Relaxed structures from a DFT study of Hf on Al's site in Al7BN8 (Cm)

They can include metastable forms and reference structures, such as a clean host or a free molecule. Learned potentials proposed many of the starting structures, and made any amorphous part.

A periodic cell (Al41B6HfN48, charge -1), relaxed in r2SCAN:
96
Lattice="9.7657 0 0.0055 4.8829 -9.1373 0.0027 -0.0177 0 -10.5579" pbc="T T T"
N 12.893 -6.112 -10.525
Al 4.879 -3.026 -10.549
N 8.011 -3.024 -10.531
Al 9.888 -3.048 -10.527
N 3.152 -0.012 -10.544
Al 9.684 -0.025 -10.533
N 5.578 -7.612 -9.799
Al 7.446 -7.633 -9.685
Al 12.269 -7.653 -9.615
N 10.365 -7.592 -9.64
Al 2.483 -4.605 -9.64
N 10.368 -4.595 -9.63
N 5.48 -4.538 -9.634
Al 7.369 -4.523 -9.643
Al 2.498 -1.489 -9.632
N 5.508 -1.538 -9.64
Al 7.409 -1.496 -9.608
N 10.393 -1.515 -9.637
Hf 4.916 -7.741 -7.908
Al 9.797 -4.52 -7.855
Al 4.993 -1.505 -7.857
Al 9.703 -1.485 -7.881
N 7.89 -7.735 -7.801
Al 9.859 -7.593 -7.847
N 3.002 -4.612 -7.8
Al 4.911 -4.543 -7.85
N 7.892 -4.488 -7.806
N 3.08 -1.386 -7.79
N 12.628 -7.25 -7.716
N 7.823 -1.84 -7.735
Al 7.455 -0.007 -7.133
N 10.459 -9.117 -7.015
Al 7.383 -6.087 -6.963
N 10.513 -6.017 -6.986
B 12.153 -5.988 -6.98
N 5.661 -3.058 -6.997
B 7.295 -3.099 -6.994
Al 2.461 -2.994 -6.981
N 10.384 -3.004 -7.004
B 2.511 -0.066 -6.956
N 5.533 -6.01 -6.934
N 0.945 -0.134 -6.902
N 12.727 -6.036 -5.36
N 7.85 -3.079 -5.38
N 3.033 -0.002 -5.373
Al 9.807 -9.128 -5.293
N 12.913 -9.131 -5.315
Al 4.988 -3.04 -5.255
Al 9.747 -3.041 -5.281
Al 4.855 -6.059 -5.236
N 7.999 -6.089 -5.231
Al 9.872 -6.068 -5.239
N 3.112 -3.031 -5.249
Al 0.131 -0.028 -5.214
N 5.498 -7.587 -4.359
Al 7.383 -7.589 -4.363
N 10.384 -7.623 -4.368
Al 12.263 -7.631 -4.413
Al 2.5 -1.547 -4.354
N 5.501 -1.494 -4.371
Al 7.38 -1.496 -4.416
N 5.484 -4.569 -4.332
Al 7.363 -4.596 -4.346
Al 2.475 -4.511 -4.344
N 10.364 -4.527 -4.337
N 10.385 -1.563 -4.326
N 12.805 -7.727 -2.572
Al 4.953 -7.63 -2.577
Al 9.838 -7.6 -2.592
Al 9.836 -4.572 -2.565
Al 4.947 -4.535 -2.571
Al 4.956 -1.528 -2.594
Al 9.831 -1.518 -2.565
N 7.918 -1.409 -2.575
N 7.92 -7.488 -2.518
N 7.921 -4.692 -2.508
N 3.034 -4.432 -2.502
N 3.041 -1.648 -2.517
N 10.573 -9.132 -1.775
N 5.71 -6.071 -1.765
B 7.33 -0.005 -1.776
B 7.351 -6.075 -1.727
N 10.433 -6.092 -1.722
Al 12.273 -6.108 -1.703
B 2.463 -3.048 -1.705
N 5.548 -3.03 -1.711
Al 7.389 -3.026 -1.701
N 10.593 -3.046 -1.722
N 0.65 -0.007 -1.711
Al 2.494 -0.003 -1.694
N 7.821 -0.006 -0.273
N 7.893 -6.068 -0.137
N 2.997 -3.048 -0.116
Al 5.018 -6.055 -0.028
Al 9.79 -6.086 0
Al 5.047 -0.005 0.002

A periodic cell (Al41B6HfN48, charge -3), relaxed in r2SCAN:
96
Lattice="9.7657 0 0.0055 4.8829 -9.1373 0.0027 -0.0177 0 -10.5579" pbc="T T T"
N 12.874 -6.141 -10.5
Al 9.866 -3.074 -10.521
Al 4.871 -3.034 -10.549
N 7.992 -3.023 -10.509
N 5.57 -7.625 -9.822
Al 7.441 -7.644 -9.758
Al 2.495 -1.507 -9.705
N 10.382 -1.528 -9.653
Al 12.274 -7.694 -9.596
N 10.37 -7.613 -9.637
Al 2.474 -4.635 -9.605
N 10.358 -4.615 -9.61
N 5.469 -4.545 -9.614
Al 7.359 -4.52 -9.608
N 5.512 -1.543 -9.637
Al 7.416 -1.483 -9.595
Hf 4.925 -7.726 -7.93
N 7.885 -7.729 -7.883
Al 4.979 -1.511 -7.858
Al 9.707 -1.512 -7.889
N 3.067 -1.417 -7.872
Al 9.849 -7.614 -7.847
N 3 -4.628 -7.765
Al 4.909 -4.555 -7.829
N 7.889 -4.5 -7.772
Al 9.794 -4.54 -7.835
N 12.636 -7.26 -7.691
N 7.829 -1.857 -7.721
Al 7.44 -0.02 -7.123
N 10.449 -9.133 -7
N 10.509 -6.035 -6.973
B 12.167 -6.004 -6.953
N 5.658 -3.065 -6.987
B 7.307 -3.115 -6.973
Al 2.469 -2.98 -6.963
N 10.389 -3.02 -7
N 0.912 -0.145 -6.959
B 2.51 -0.08 -7.045
Al 7.389 -6.131 -6.946
N 5.537 -6.026 -6.928
N 3.015 -0.015 -5.602
N 7.862 -3.102 -5.37
N 12.738 -6.039 -5.349
Al 9.768 -3.044 -5.266
Al 4.869 -0.005 -5.256
N 8.043 -0.006 -5.319
N 7.995 -6.153 -5.204
Al 4.877 -6.083 -5.22
Al 9.862 -6.088 -5.225
N 3.107 -2.994 -5.22
Al 4.979 -3.047 -5.242
Al 0.159 -0.041 -5.223
N 5.519 -7.609 -4.362
N 10.403 -7.626 -4.372
Al 12.272 -7.645 -4.398
N 5.521 -1.518 -4.372
Al 7.39 -1.509 -4.404
Al 7.455 -7.754 -4.269
N 5.483 -4.58 -4.325
Al 7.367 -4.635 -4.331
Al 2.481 -4.5 -4.326
N 10.365 -4.541 -4.331
N 10.407 -1.569 -4.333
Al 2.572 -1.407 -4.265
N 12.83 -7.755 -2.564
Al 9.744 -7.673 -2.61
Al 4.995 -7.632 -2.577
Al 9.819 -4.609 -2.555
Al 4.93 -4.526 -2.56
Al 4.862 -1.482 -2.611
Al 9.873 -1.544 -2.568
N 7.945 -1.412 -2.57
N 7.911 -4.628 -2.498
N 3.026 -4.523 -2.489
N 7.867 -7.273 -2.407
N 2.987 -1.888 -2.408
Al 2.577 -0.016 -1.912
N 5.729 -0.009 -1.76
B 7.352 -0.018 -1.778
Al 12.258 -6.166 -1.696
N 10.416 -6.143 -1.722
N 5.68 -6.037 -1.743
B 7.349 -6.012 -1.701
B 2.459 -3.133 -1.681
N 10.562 -3.107 -1.698
N 5.53 -3.006 -1.713
Al 7.372 -2.995 -1.695
N 0.689 -0.022 -1.737
N 7.85 -0.019 -0.278
N 7.887 -6.024 -0.092
N 2.991 -3.115 -0.073
N 3.168 -0.027 -0.073
Al 4.998 -6.056 -0.023
Al 9.782 -6.105 0.002
Al 5.039 -0.018 -0.013
Al 9.734 -0.037 -0.023

A periodic cell (Al41B6HfN48, charge -2, atomic moments summing to 0.4 μB), relaxed in r2SCAN:
96
Lattice="9.7657 0 0.0055 4.8829 -9.1373 0.0027 -0.0177 0 -10.5579" pbc="T T T"
N 12.884 -6.133 -10.511
Al 9.878 -3.067 -10.523
Al 4.874 -3.04 -10.546
N 8.001 -3.03 -10.517
N 5.572 -7.626 -9.81
Al 7.442 -7.644 -9.723
Al 2.495 -1.505 -9.67
Al 12.272 -7.68 -9.604
N 10.368 -7.609 -9.641
Al 2.479 -4.627 -9.619
N 10.364 -4.611 -9.617
N 5.475 -4.549 -9.621
Al 7.364 -4.528 -9.623
N 5.508 -1.548 -9.639
Al 7.411 -1.497 -9.602
N 10.386 -1.527 -9.645
Hf 4.928 -7.736 -7.918
Al 4.985 -1.516 -7.859
Al 9.705 -1.506 -7.884
N 7.892 -7.734 -7.849
Al 9.856 -7.609 -7.849
N 3.001 -4.628 -7.778
Al 4.911 -4.559 -7.837
N 7.89 -4.499 -7.785
Al 9.795 -4.537 -7.842
N 3.072 -1.408 -7.834
N 12.636 -7.263 -7.702
N 7.825 -1.856 -7.728
Al 7.448 -0.021 -7.13
N 10.455 -9.132 -7.011
Al 7.384 -6.117 -6.955
N 10.511 -6.033 -6.977
B 12.163 -6.005 -6.967
N 5.658 -3.068 -6.99
B 7.302 -3.114 -6.983
Al 2.464 -2.993 -6.971
N 10.386 -3.019 -7.001
B 2.51 -0.085 -6.999
N 5.534 -6.026 -6.928
N 0.928 -0.147 -6.93
N 3.03 -0.016 -5.508
N 12.73 -6.045 -5.354
N 7.854 -3.097 -5.373
Al 9.757 -3.048 -5.272
Al 4.902 -0.004 -5.284
N 8.034 -0.006 -5.319
Al 4.865 -6.079 -5.227
N 7.993 -6.133 -5.215
Al 9.863 -6.084 -5.231
Al 4.98 -3.051 -5.247
N 3.106 -3.015 -5.231
Al 0.143 -0.041 -5.218
N 5.507 -7.606 -4.358
N 10.388 -7.633 -4.368
Al 12.266 -7.645 -4.404
N 5.506 -1.511 -4.369
Al 7.383 -1.509 -4.409
Al 7.416 -7.682 -4.313
N 5.482 -4.582 -4.327
Al 7.364 -4.624 -4.337
Al 2.478 -4.512 -4.333
N 10.364 -4.541 -4.335
N 10.395 -1.572 -4.328
Al 2.534 -1.481 -4.305
N 12.814 -7.75 -2.566
Al 4.971 -7.638 -2.575
Al 9.799 -7.632 -2.595
Al 9.829 -4.594 -2.559
Al 4.939 -4.541 -2.564
Al 4.916 -1.522 -2.595
Al 9.849 -1.538 -2.565
N 7.928 -1.415 -2.571
N 7.918 -4.662 -2.502
N 3.032 -4.488 -2.495
N 7.899 -7.363 -2.45
N 3.019 -1.798 -2.449
N 5.695 -6.062 -1.752
Al 2.533 -0.016 -1.811
N 5.703 -0.008 -1.768
B 7.34 -0.018 -1.777
B 7.355 -6.052 -1.714
N 10.428 -6.118 -1.718
Al 12.268 -6.142 -1.697
B 2.466 -3.094 -1.693
N 10.577 -3.082 -1.709
N 5.541 -3.03 -1.708
Al 7.382 -3.018 -1.696
N 0.668 -0.021 -1.724
N 7.833 -0.019 -0.276
N 7.89 -6.049 -0.111
N 2.994 -3.091 -0.09
Al 5.009 -6.062 -0.024
Al 9.785 -6.1 0.004
N 3.164 -0.026 -0.037
Al 5.038 -0.018 -0.004
Al 9.717 -0.037 0.001

A periodic cell (Al41B6HfN48, atomic moments summing to 0.5 μB), relaxed in r2SCAN:
96
Lattice="9.7657 0 0.0055 4.8829 -9.1373 0.0027 -0.0177 0 -10.5579" pbc="T T T"
N 12.893 -6.091 -10.536
Al 9.893 -3.052 -10.526
Al 4.87 -3.037 -10.55
N 8.016 -3.046 -10.535
N 3.143 -0.017 -10.543
Al 5.013 -0.009 -10.546
N 5.564 -7.623 -9.798
Al 7.44 -7.635 -9.693
Al 12.223 -7.582 -9.657
N 10.343 -7.587 -9.638
Al 2.484 -4.598 -9.643
N 10.371 -4.598 -9.628
N 5.483 -4.543 -9.631
Al 7.369 -4.535 -9.644
Al 7.373 -1.559 -9.639
Al 2.495 -1.492 -9.631
N 5.494 -1.546 -9.635
N 10.383 -1.508 -9.627
Hf 4.976 -7.732 -7.896
Al 4.926 -4.542 -7.85
Al 9.813 -4.541 -7.853
Al 4.977 -1.507 -7.852
Al 9.758 -1.52 -7.859
N 7.872 -7.727 -7.807
Al 9.827 -7.61 -7.845
N 12.663 -7.366 -7.774
N 3.013 -4.661 -7.799
N 7.903 -4.454 -7.805
N 7.854 -1.744 -7.779
N 3.072 -1.403 -7.786
N 10.439 -9.123 -6.998
Al 7.398 -6.067 -6.963
N 10.536 -6.056 -6.997
B 12.166 -6.042 -6.997
B 7.31 -3.062 -7
Al 2.477 -3.029 -6.976
N 5.683 -3.043 -7.002
N 10.401 -3.033 -6.998
Al 7.414 -0.01 -7.034
N 5.547 -6.007 -6.931
N 0.944 -0.16 -6.888
B 2.507 -0.094 -6.932
N 12.734 -6.074 -5.382
N 7.859 -3.06 -5.393
N 3.029 -0.015 -5.367
Al 9.757 -3.052 -5.276
N 3.128 -3.046 -5.251
Al 5.004 -3.041 -5.252
Al 4.915 0.001 -5.274
N 8.034 0 -5.278
Al 4.863 -6.064 -5.232
N 8.014 -6.092 -5.237
Al 9.888 -6.084 -5.24
Al 0.138 -0.041 -5.194
N 5.501 -7.592 -4.36
Al 7.389 -7.59 -4.361
N 10.39 -7.634 -4.354
Al 12.266 -7.643 -4.376
Al 7.375 -4.597 -4.356
Al 2.486 -4.53 -4.357
N 5.51 -1.498 -4.355
Al 7.386 -1.499 -4.378
N 5.496 -4.574 -4.337
N 10.376 -4.54 -4.345
Al 2.507 -1.566 -4.347
N 10.39 -1.579 -4.319
Al 4.961 -7.63 -2.576
Al 9.843 -7.604 -2.58
Al 9.842 -4.578 -2.572
Al 4.954 -4.539 -2.575
Al 4.964 -1.532 -2.58
Al 9.839 -1.53 -2.559
N 12.811 -7.742 -2.531
N 7.925 -7.492 -2.517
N 7.927 -4.694 -2.517
N 3.041 -4.438 -2.514
N 3.048 -1.657 -2.512
N 7.924 -1.4 -2.53
N 5.713 -6.076 -1.766
N 10.591 -9.135 -1.745
B 7.349 -6.08 -1.731
N 10.435 -6.093 -1.718
Al 12.273 -6.096 -1.709
N 10.597 -3.053 -1.72
B 2.462 -3.049 -1.709
N 5.55 -3.038 -1.705
Al 7.39 -3.044 -1.701
N 0.66 -0.012 -1.722
Al 2.502 -0.009 -1.702
B 7.336 -0.004 -1.73
N 7.845 -0.003 -0.151
N 7.885 -6.072 -0.139
N 2.992 -3.047 -0.113
Al 5.021 -6.056 -0.029
Al 9.777 -6.08 -0.005
Al 9.74 -0.031 -0.002

A periodic cell (Al41B6HfN48, charge -5), relaxed in r2SCAN:
96
Lattice="9.7657 0 0.0055 4.8829 -9.1373 0.0027 -0.0177 0 -10.5579" pbc="T T T"
N 8.014 -9.082 -10.486
Al 4.891 -3.067 -10.541
N 7.995 -3.12 -10.496
Al 9.87 -3.051 -10.507
Al 4.996 -0.018 -10.534
Al 9.708 -0.025 -10.504
N 5.597 -7.612 -9.803
N 10.39 -7.612 -9.671
Al 12.281 -7.607 -9.683
Al 2.504 -4.598 -9.696
N 10.392 -4.591 -9.651
Al 7.514 -7.448 -9.576
N 5.507 -4.567 -9.622
N 5.488 -1.563 -9.629
Al 7.375 -1.604 -9.599
Al 2.507 -1.454 -9.586
N 10.401 -1.524 -9.617
Al 7.44 -4.728 -9.543
Hf 5.075 -7.746 -7.885
Al 9.771 -7.564 -7.888
N 3.024 -4.621 -7.867
Al 9.744 -4.556 -7.877
Al 9.692 -1.441 -7.851
N 12.694 -7.282 -7.84
Al 4.941 -4.558 -7.834
N 3.1 -1.464 -7.755
Al 4.997 -1.494 -7.832
N 7.837 -7.972 -7.657
N 7.862 -4.287 -7.681
N 7.798 -1.753 -7.736
Al 12.388 -9.069 -7.108
Al 7.441 -6.089 -7.145
B 12.199 -6.022 -7.083
N 10.472 -9.082 -7.02
N 10.529 -6.036 -7.033
Al 2.464 -3.06 -6.97
N 5.65 -3.024 -6.974
B 7.311 -3.027 -6.973
N 10.381 -3.03 -7.014
N 5.555 -5.992 -6.887
B 2.539 -0.142 -6.887
N 0.983 -0.219 -6.828
N 12.704 -6.044 -5.595
Al 9.852 -9.115 -5.278
N 12.916 -9.087 -5.262
N 8.033 -6.098 -5.31
Al 9.912 -6.077 -5.274
Al 9.776 -3.052 -5.276
N 7.874 -3.011 -5.346
N 3.08 -0.069 -5.309
Al 4.814 -6.065 -5.189
N 3.109 -3.081 -5.214
Al 4.984 -3.032 -5.243
Al 0.134 -0.049 -5.193
N 5.534 -7.62 -4.373
Al 7.413 -7.601 -4.415
N 10.429 -7.611 -4.361
Al 7.387 -4.596 -4.416
N 5.519 -4.544 -4.352
N 10.404 -4.545 -4.35
Al 7.397 -1.464 -4.358
Al 12.346 -7.496 -4.309
Al 2.556 -4.666 -4.282
Al 2.508 -1.585 -4.303
N 10.386 -1.581 -4.285
N 5.516 -1.492 -4.34
Al 4.866 -7.572 -2.612
Al 9.881 -7.612 -2.587
N 7.957 -7.502 -2.588
N 7.957 -4.692 -2.597
Al 4.859 -4.615 -2.617
Al 9.878 -4.572 -2.576
Al 4.946 -1.557 -2.562
N 3.035 -1.579 -2.468
N 7.911 -1.484 -2.507
Al 9.818 -1.505 -2.526
N 12.747 -7.969 -2.438
N 2.985 -4.22 -2.412
Al 12.36 -6.102 -1.899
N 5.745 -6.078 -1.791
B 7.39 -6.082 -1.816
N 5.518 -9.108 -1.704
Al 7.367 -9.064 -1.663
N 10.477 -6.094 -1.732
N 5.536 -3.088 -1.715
Al 7.383 -3.124 -1.689
B 2.47 -2.972 -1.668
N 10.563 -3.013 -1.689
B 7.335 -0.085 -1.701
N 5.67 -0.045 -1.73
N 7.902 -6.076 -0.368
N 7.83 -0.086 -0.153
Al 5.055 -6.066 -0.051
N 12.937 -6.097 -0.064
N 3.009 -2.991 -0.077
Al 9.765 -6.092 -0.001

A periodic cell (Al41B6HfN48, charge -5, atomic moments summing to 1 μB), relaxed in r2SCAN:
96
Lattice="9.7657 0 0.0055 4.8829 -9.1373 0.0027 -0.0177 0 -10.5579" pbc="T T T"
N 8.009 -9.085 -10.495
Al 14.617 -9.135 -10.508
Al 4.892 -3.062 -10.541
N 7.998 -3.112 -10.487
Al 9.873 -3.047 -10.517
Al 4.99 -0.015 -10.532
N 5.598 -7.608 -9.805
N 10.368 -7.604 -9.678
Al 12.26 -7.576 -9.704
Al 2.509 -4.595 -9.701
N 10.396 -4.587 -9.657
Al 7.496 -7.452 -9.584
N 5.513 -4.56 -9.629
N 5.5 -1.557 -9.626
Al 7.382 -1.593 -9.596
Al 2.513 -1.456 -9.594
N 10.4 -1.519 -9.618
Al 7.443 -4.718 -9.544
Al 9.769 -7.576 -7.888
N 12.664 -7.327 -7.898
N 3.04 -4.64 -7.875
Al 9.747 -4.577 -7.888
Hf 5.079 -7.744 -7.817
Al 4.959 -4.544 -7.846
N 3.119 -1.485 -7.771
Al 5.005 -1.485 -7.831
Al 9.77 -1.514 -7.839
N 7.84 -7.975 -7.67
N 7.874 -4.239 -7.687
N 7.86 -1.653 -7.741
Al 7.464 -6.07 -7.162
B 12.193 -6.063 -7.098
N 10.467 -9.081 -7
Al 12.378 -9.015 -6.985
N 10.531 -6.053 -7.037
Al 2.485 -3.084 -6.974
N 10.403 -3.072 -7.009
N 5.677 -3.002 -6.976
B 7.336 -2.981 -6.961
N 5.581 -5.978 -6.908
N 1.016 -0.27 -6.852
B 2.556 -0.162 -6.906
N 12.703 -6.072 -5.614
Al 9.852 -9.122 -5.259
N 8.032 -6.098 -5.321
Al 9.911 -6.081 -5.274
Al 9.781 -3.052 -5.27
N 7.878 -3.001 -5.342
N 3.084 -0.074 -5.322
Al 0.06 -0.023 -5.262
N 12.83 -9.103 -5.153
Al 4.809 -6.088 -5.213
N 3.106 -3.092 -5.218
Al 4.98 -3.037 -5.245
N 5.529 -7.629 -4.385
Al 7.407 -7.61 -4.428
N 5.511 -4.559 -4.366
Al 7.383 -4.601 -4.424
N 10.405 -4.548 -4.353
N 10.411 -7.608 -4.346
Al 12.326 -7.489 -4.267
Al 2.558 -4.685 -4.288
Al 2.491 -1.581 -4.322
N 10.366 -1.559 -4.31
N 5.495 -1.51 -4.323
Al 7.37 -1.486 -4.306
Al 4.87 -7.583 -2.618
Al 9.87 -7.609 -2.578
N 7.947 -7.502 -2.591
N 7.951 -4.687 -2.6
Al 4.862 -4.61 -2.621
Al 9.875 -4.572 -2.581
Al 4.933 -1.559 -2.553
N 3.025 -1.58 -2.479
N 7.91 -1.485 -2.472
Al 9.817 -1.5 -2.543
N 12.751 -7.963 -2.405
N 2.988 -4.219 -2.419
Al 12.355 -6.093 -1.903
N 5.737 -6.08 -1.798
B 7.38 -6.082 -1.819
N 5.52 -9.113 -1.712
Al 7.364 -9.067 -1.672
N 10.471 -6.089 -1.731
N 5.535 -3.089 -1.714
Al 7.382 -3.126 -1.677
B 2.469 -2.97 -1.678
N 10.564 -3.011 -1.701
B 7.34 -0.08 -1.677
N 5.673 -0.045 -1.721
N 7.897 -6.07 -0.369
N 12.934 -6.083 -0.075
N 3.009 -2.988 -0.082
N 7.848 -0.067 -0.105
Al 5.055 -6.072 -0.048
Al 9.756 -6.085 -0.007

A periodic cell (Al41B6HfN48, charge -4, atomic moments summing to 0.6 μB), relaxed in r2SCAN:
96
Lattice="9.7657 0 0.0055 4.8829 -9.1373 0.0027 -0.0177 0 -10.5579" pbc="T T T"
N 12.883 -6.139 -10.504
Al 9.867 -3.062 -10.513
Al 4.873 -3.033 -10.545
N 7.993 -3.014 -10.505
N 5.594 -7.631 -9.837
Al 7.448 -7.643 -9.745
N 10.379 -7.612 -9.654
Al 2.497 -1.499 -9.698
Al 12.295 -7.713 -9.586
Al 2.479 -4.641 -9.599
N 10.36 -4.61 -9.608
N 5.471 -4.544 -9.615
Al 7.359 -4.513 -9.608
N 5.522 -1.542 -9.645
N 10.381 -1.517 -9.646
Al 7.432 -1.444 -9.586
Hf 4.857 -7.765 -7.925
N 7.938 -7.723 -7.884
Al 9.898 -7.609 -7.852
Al 5.007 -1.513 -7.862
Al 9.701 -1.482 -7.864
N 3.098 -1.419 -7.875
N 2.998 -4.608 -7.761
Al 4.908 -4.569 -7.828
N 7.884 -4.511 -7.773
Al 9.785 -4.529 -7.833
N 12.564 -7.217 -7.711
N 7.824 -1.883 -7.725
Al 7.498 -0.006 -7.128
Al 7.383 -6.153 -6.955
N 10.495 -6.011 -6.961
B 12.143 -5.995 -6.963
N 5.66 -3.076 -6.985
B 7.307 -3.124 -6.981
Al 2.472 -2.964 -6.966
N 10.389 -3.014 -6.997
N 0.992 -0.15 -6.966
B 2.545 -0.072 -7.045
N 5.594 -0.001 -7.005
N 5.532 -6.04 -6.931
N 3.055 -0.011 -5.599
N 7.862 -3.109 -5.364
N 12.737 -6.032 -5.334
Al 9.768 -3.041 -5.264
Al 0.142 -0.039 -5.265
Al 4.899 -0.003 -5.272
N 8.018 -0.01 -5.275
N 7.986 -6.154 -5.202
Al 4.876 -6.089 -5.226
Al 9.851 -6.082 -5.222
N 3.104 -2.99 -5.218
Al 4.974 -3.048 -5.244
N 5.517 -7.616 -4.369
N 10.396 -7.62 -4.369
Al 12.266 -7.639 -4.395
N 5.513 -1.523 -4.37
Al 7.383 -1.517 -4.402
Al 7.454 -7.765 -4.273
N 5.48 -4.581 -4.324
Al 7.363 -4.638 -4.33
Al 2.48 -4.498 -4.324
N 10.363 -4.538 -4.324
N 10.405 -1.56 -4.343
Al 2.573 -1.392 -4.268
Al 9.743 -7.668 -2.609
N 12.83 -7.748 -2.571
Al 4.994 -7.635 -2.584
Al 4.928 -4.528 -2.558
Al 4.857 -1.485 -2.611
Al 9.87 -1.54 -2.577
N 7.944 -1.424 -2.581
N 7.91 -4.625 -2.495
Al 9.817 -4.604 -2.549
N 3.024 -4.52 -2.486
N 7.869 -7.268 -2.408
N 2.986 -1.891 -2.409
Al 2.573 -0.015 -1.915
N 5.724 -0.009 -1.775
B 7.356 -0.02 -1.799
Al 12.263 -6.168 -1.69
N 10.419 -6.138 -1.723
N 5.681 -6.037 -1.745
B 7.352 -6.01 -1.697
B 2.461 -3.133 -1.677
N 10.561 -3.102 -1.696
N 5.529 -3.008 -1.713
Al 7.373 -2.99 -1.688
N 0.687 -0.024 -1.744
N 7.846 -0.022 -0.331
N 7.894 -6.017 -0.094
N 2.99 -3.114 -0.071
N 3.175 -0.026 -0.078
Al 5.009 -6.071 -0.015
Al 9.788 -6.104 0.005
Al 5.049 -0.016 -0.018
Al 9.726 -0.017 -0.02

A periodic cell (Al41B6HfN48, charge +1), relaxed in r2SCAN:
96
Lattice="9.7657 0 0.0055 4.8829 -9.1373 0.0027 -0.0177 0 -10.5579" pbc="T T T"
Al 5.003 -6.102 -10.543
N 12.897 -6.077 -10.539
N 8.017 -3.065 -10.541
Al 9.888 -3.039 -10.539
N 3.079 -0.002 -10.531
Al 9.705 -0.002 -10.55
N 5.453 -7.649 -9.631
Al 7.33 -7.634 -9.628
N 10.414 -7.453 -9.556
Al 12.305 -7.527 -9.59
Al 2.484 -4.596 -9.64
N 5.491 -4.578 -9.633
N 10.375 -4.563 -9.628
Al 7.366 -4.547 -9.638
N 5.533 -1.689 -9.556
Al 7.422 -1.615 -9.594
Al 2.451 -1.51 -9.631
N 10.337 -1.49 -9.628
Al 4.949 -4.595 -7.855
Al 9.833 -4.545 -7.85
N 7.911 -7.738 -7.802
Al 4.952 -7.607 -7.838
Al 9.824 -7.59 -7.799
N 12.807 -7.486 -7.767
N 3.034 -4.698 -7.799
N 7.918 -4.446 -7.798
N 7.924 -1.659 -7.771
Al 4.941 -1.552 -7.8
Al 9.835 -1.533 -7.835
N 3.029 -1.405 -7.804
N 5.541 -6.096 -6.987
Al 7.377 -6.087 -6.975
N 10.59 -6.065 -6.996
B 12.219 -6.077 -6.974
Al 2.494 -3.056 -6.977
N 5.708 -3.076 -6.999
B 7.337 -3.068 -6.977
N 10.425 -3.043 -6.984
N 0.824 -0.001 -7.013
B 2.445 -0.003 -6.992
N 5.536 -0.002 -7.015
Al 7.38 -0.004 -6.977
N 12.749 -6.084 -5.391
N 7.866 -3.06 -5.393
N 2.98 -0.003 -5.41
Al 4.88 -6.094 -5.274
N 8.017 -6.092 -5.253
Al 9.89 -6.068 -5.259
N 3.135 -3.05 -5.255
Al 5.008 -3.072 -5.261
Al 9.762 -3.048 -5.27
Al 0.124 -0.001 -5.259
Al 4.878 -0.003 -5.291
N 8.015 -0.003 -5.255
N 5.496 -7.593 -4.359
Al 7.371 -7.586 -4.381
N 10.38 -7.627 -4.399
Al 12.261 -7.642 -4.384
Al 7.377 -4.608 -4.361
Al 2.493 -4.536 -4.364
Al 2.487 -1.557 -4.384
N 5.498 -1.514 -4.399
Al 7.378 -1.501 -4.386
N 10.378 -1.547 -4.357
N 5.497 -4.603 -4.347
N 10.38 -4.539 -4.343
Al 9.819 -7.568 -2.652
Al 4.964 -7.623 -2.587
Al 4.956 -4.565 -2.578
Al 9.839 -4.578 -2.574
Al 4.936 -1.574 -2.65
Al 9.849 -1.517 -2.585
N 12.814 -7.747 -2.532
N 7.916 -7.498 -2.526
N 7.92 -4.699 -2.513
N 3.038 -4.444 -2.516
N 3.032 -1.647 -2.531
N 7.933 -1.397 -2.534
N 5.751 -0.001 -1.942
B 7.364 -0.006 -1.848
N 5.712 -6.093 -1.737
B 7.335 -6.086 -1.722
N 10.422 -6.106 -1.711
Al 12.269 -6.098 -1.702
B 2.452 -3.057 -1.724
N 5.539 -3.038 -1.714
Al 7.385 -3.046 -1.702
N 10.594 -3.047 -1.734
N 0.636 -0.001 -1.707
Al 2.473 -0.004 -1.725
N 7.866 -6.103 -0.115
N 2.984 -3.042 -0.118
N 7.772 -0.002 -0.087
Al 9.758 -6.027 0.004
Al 4.875 -3.111 0.001
Hf 5.148 -0.01 -0.012
